Relaxed structures: LaIrSbO6

Films of LaIrSbO6 with (11-20) faces were cut to different thicknesses. Each has the bulk's composition, and bare surfaces. Indices refer to the conventional cell of the ordered crystal (P312). The in-plane lattice was held at the bulk's, and all atoms relaxed.

The (11-20) surface of LaIrSbO6 (P312), 5.3 Å film, spin-polarized, relaxed in r2SCAN:
18
Lattice="5.1733 0 0 0 9.1707 0 0 0 17.604" pbc="T T F"
O 0.663 6.604 6.561
O 1.539 2.927 6.727
O 0.861 0.222 7.477
Sb 1.867 7.661 7.55
Ir 2.271 1.59 7.653
O 3.335 8.916 7.829
La 0.333 4.703 7.886
O 2.848 5.89 7.97
O 3.907 2.755 8.206
O 1.266 7.34 9.398
O 2.325 1.305 9.634
La 4.841 0.118 9.718
O 1.838 4.331 9.775
Ir 2.903 6.176 9.951
Sb 3.306 3.075 10.054
O 4.313 4.807 10.127
O 3.634 7.513 10.877
O 4.51 2.018 11.043

The (11-20) surface of LaIrSbO6 (P312), 5.3 Å film, spin-polarized, relaxed in PBEsol:
18
Lattice="5.1163 0 0 0 9.1793 0 0 0 17.604" pbc="T T F"
O 0.554 6.585 6.582
O 1.543 2.934 6.765
O 0.832 0.253 7.465
Sb 1.827 7.655 7.502
Ir 2.234 1.578 7.7
O 3.297 8.994 7.804
La 0.331 4.688 7.895
O 2.779 5.841 7.936
O 3.841 2.779 8.222
O 1.275 7.369 9.382
La 4.785 0.099 9.709
O 2.337 1.251 9.668
O 1.819 4.404 9.8
Ir 2.882 6.168 9.904
Sb 3.289 3.065 10.102
O 4.285 4.843 10.139
O 3.573 7.523 10.839
O 4.562 1.995 11.022

The (11-20) surface of LaIrSbO6 (P312), 7.9 Å film, spin-polarized, relaxed in r2SCAN:
27
Lattice="5.1733 0 0 0 9.1707 0 0 0 20.2538" pbc="T T F"
O 1.621 0.021 6.559
O 1.297 6.259 6.598
O 1.534 2.862 6.711
Ir 2.462 1.457 7.517
La 0.11 4.541 7.538
Sb 2.367 7.571 7.465
O 3.604 9.165 8.142
O 3.585 6.228 8.355
O 3.643 2.879 8.481
O 1.518 1.718 9.165
O 1.456 7.61 9.207
O 1.458 4.628 9.446
La 0 0.017 10.127
Sb 2.587 3.149 10.127
Ir 2.587 6.173 10.127
O 3.715 4.628 10.808
O 3.717 7.61 11.046
O 3.655 1.718 11.089
O 1.53 2.879 11.773
O 1.588 6.228 11.899
O 1.569 9.165 12.112
Ir 2.711 1.457 12.737
La 5.063 4.541 12.716
Sb 2.806 7.571 12.789
O 3.639 2.862 13.542
O 3.552 0.021 13.695
O 3.876 6.259 13.656

The (11-20) surface of LaIrSbO6 (P312), 7.9 Å film, spin-polarized, relaxed in PBEsol:
27
Lattice="5.1163 0 0 0 9.1793 0 0 0 20.2538" pbc="T T F"
O 1.662 0.073 6.483
O 1.216 6.233 6.603
O 1.457 2.85 6.723
Sb 2.379 7.535 7.397
Ir 2.394 1.443 7.522
La 0.099 4.506 7.537
O 3.56 0.077 8.186
O 3.561 2.885 8.433
O 3.567 6.188 8.423
O 1.455 1.739 9.173
O 1.469 7.618 9.184
O 1.436 4.673 9.448
Sb 2.558 3.159 10.127
Ir 2.558 6.188 10.127
La 0 9.161 10.127
O 3.68 4.673 10.806
O 3.661 1.739 11.081
O 3.648 7.618 11.069
O 1.555 2.885 11.821
O 1.549 6.188 11.831
O 1.557 0.077 12.068
Ir 2.722 1.443 12.732
La 5.017 4.506 12.717
Sb 2.737 7.535 12.857
O 3.659 2.85 13.531
O 3.9 6.233 13.651
O 3.455 0.073 13.771

The (11-20) surface of LaIrSbO6 (P312), 10.6 Å film, spin-polarized, relaxed in r2SCAN:
36
Lattice="5.1733 0 0 0 9.1707 0 0 0 22.9037" pbc="T T F"
O 1.536 0.002 6.622
O 1.323 6.24 6.597
O 1.529 2.836 6.689
Ir 2.433 1.457 7.522
Sb 2.343 7.569 7.485
La 0.116 4.549 7.581
O 3.589 9.154 8.096
O 3.637 6.264 8.333
O 3.668 2.839 8.459
O 1.527 1.704 9.188
O 1.474 7.594 9.24
O 1.544 4.582 9.386
La 5.063 0.009 10.119
Sb 2.659 3.115 10.146
Ir 2.623 6.152 10.113
O 3.751 4.636 10.82
O 3.64 1.677 11.119
O 3.668 7.573 11.137
O 1.505 2.988 11.766
O 1.533 6.262 11.784
O 1.422 0.051 12.083
Ir 2.55 1.567 12.791
La 0.11 4.594 12.785
Sb 2.514 7.7 12.758
O 3.63 9.168 13.518
O 3.699 3.009 13.664
O 3.646 6.289 13.715
O 1.505 7.424 14.445
O 1.537 1.679 14.57
O 1.584 4.568 14.808
La 5.057 9.134 15.322
Sb 2.83 2.983 15.419
Ir 2.74 6.042 15.382
O 3.645 7.421 16.215
O 3.851 1.655 16.307
O 3.637 4.587 16.281

The (11-20) surface of LaIrSbO6 (P312), 10.6 Å film, spin-polarized, relaxed in PBEsol:
36
Lattice="5.1163 0 0 0 9.1793 0 0 0 22.9037" pbc="T T F"
O 1.612 0.065 6.519
O 1.225 6.216 6.574
O 1.472 2.843 6.74
Sb 2.35 7.529 7.398
Ir 2.386 1.433 7.544
La 0.108 4.503 7.556
O 3.547 0.035 8.162
O 3.598 2.847 8.445
O 3.577 6.18 8.386
O 1.489 1.715 9.218
O 1.445 7.59 9.179
O 1.474 4.615 9.43
La 5.031 0.008 10.109
Ir 2.553 6.164 10.092
Sb 2.627 3.126 10.164
O 3.673 4.692 10.855
O 3.604 7.58 11.056
O 3.655 1.705 11.152
O 1.513 2.99 11.848
O 1.461 6.294 11.751
O 1.443 0.102 12.049
Sb 2.489 7.715 12.739
Ir 2.563 1.575 12.812
La 0.086 4.598 12.795
O 3.643 0.025 13.474
O 3.671 3 13.725
O 3.627 6.304 13.686
O 1.539 1.591 14.517
O 1.519 7.437 14.459
O 1.569 4.624 14.742
La 5.008 9.093 15.348
Ir 2.73 6.022 15.36
Sb 2.767 2.939 15.505
O 3.644 7.433 16.163
O 3.891 1.627 16.329
O 3.504 4.655 16.385
